Relaxed structures from a DFT study of the aqueous cleavage of the Si-O bond of Si(OSiH3)3-OH (a cluster model of SiO2) by H2PO4⁻; 3 further explicit waters

They can include metastable forms and fragments. Learned potentials proposed many of the starting structures.

The reactants' complex (18 H, 11 O, 1 P and 4 Si atoms, charge -1, singlet), relaxed in B3LYP-D4 in a continuum of water:
34
pbc="F F F"
Si -2.709 -3.18 1.274
O -2.06 -1.677 1.072
Si -0.946 -0.768 0.321
O -1.506 -0.288 -1.134
Si -2.855 0.257 -1.924
O 0.376 -1.647 0.024
Si 1.842 -2.325 0.32
O -0.655 0.504 1.285
O 3.011 3.401 -0.291
P 2.221 2.291 0.322
O 2.798 2.021 1.782
O 2.5 0.894 -0.41
O 0.712 2.497 0.388
O 1.276 0.429 3.273
O 0.963 0.568 -2.563
O -0.351 2.93 -2.074
H -1.625 -4.187 1.361
H -3.494 -3.17 2.529
H -3.594 -3.498 0.129
H -3.906 -0.788 -1.875
H -2.472 0.526 -3.326
H -3.356 1.493 -1.279
H 1.639 -3.77 0.585
H 2.699 -2.163 -0.875
H 2.48 -1.7 1.5
H -0.144 1.299 0.908
H 2.249 1.398 2.348
H 1.942 0.747 -1.231
H 1.668 -0.456 3.319
H 0.51 0.337 2.661
H 0.258 -0.044 -2.29
H 0.512 1.449 -2.546
H -0.003 2.872 -1.148
H 0.021 3.749 -2.434

The products' complex (18 H, 11 O, 1 P and 4 Si atoms, charge -1, singlet), relaxed in B3LYP-D4 in a continuum of water:
34
pbc="F F F"
Si -2.065 0.246 2.507
O -0.62 0.129 1.694
Si 0.02 -0.814 0.534
O -1.056 -1.956 0.178
Si -1.48 -3.46 -0.345
O 1.416 -1.44 1.052
Si 3.024 -1.441 0.657
O 0.822 -2.528 -2.924
O -1.817 1.195 -1.332
P -0.419 0.798 -1.978
O 0.378 2.015 -2.349
O -0.681 -0.241 -3.025
O 0.387 0.097 -0.766
O 2.267 2.736 -0.551
O -1.714 3.327 0.192
O 0.56 2.811 1.593
H -3.183 0.317 1.541
H -2.231 -0.935 3.385
H -1.999 1.483 3.314
H -2.071 -3.358 -1.697
H -0.292 -4.343 -0.362
H -2.488 -3.994 0.599
H 3.734 -2.21 1.701
H 3.206 -2.081 -0.667
H 3.527 -0.047 0.609
H 0.292 -1.693 -2.942
H 0.34 1.879 1.769
H 1.595 -2.315 -2.381
H 2.859 1.975 -0.453
H 1.608 2.46 -1.243
H -1.793 2.013 -0.738
H -2.451 3.392 0.818
H 1.224 2.776 0.858
H -0.9 3.208 0.752

An intermediate (18 H, 11 O, 1 P and 4 Si atoms, charge -1, singlet), relaxed in B3LYP-D4 in a continuum of water:
34
pbc="F F F"
Si -0.742 -2.967 -0.281
O 0.079 -1.763 -1.04
Si 0.546 -0.211 -0.654
O 2.031 0.066 0.048
Si 3.486 0.493 -0.591
O 1.163 0.074 -2.262
Si 1.269 -0.88 -3.58
O -0.568 1.064 -0.82
O -1.129 -0.418 3.293
P 0.229 -0.305 2.481
O 0.774 1.172 2.706
O -0.183 -0.445 1.005
O 1.212 -1.281 3.012
O -2.871 1.307 2.358
O -3.216 0.409 -0.225
O -0.735 2.809 1.273
H -0.817 -4.095 -1.243
H -2.126 -2.553 0.065
H -0.05 -3.438 0.942
H 3.433 1.82 -1.252
H 4.433 0.573 0.549
H 3.996 -0.515 -1.551
H -0.065 -1.282 -4.102
H 2.062 -2.115 -3.337
H 1.958 -0.103 -4.645
H -0.508 1.474 -1.697
H 0.25 1.876 2.22
H -0.686 2.292 0.43
H -1.847 0.218 2.964
H -3.115 0.938 1.473
H -3.273 -0.559 -0.251
H -2.286 0.612 -0.476
H -0.458 3.713 1.062
H -2.245 2.024 2.125
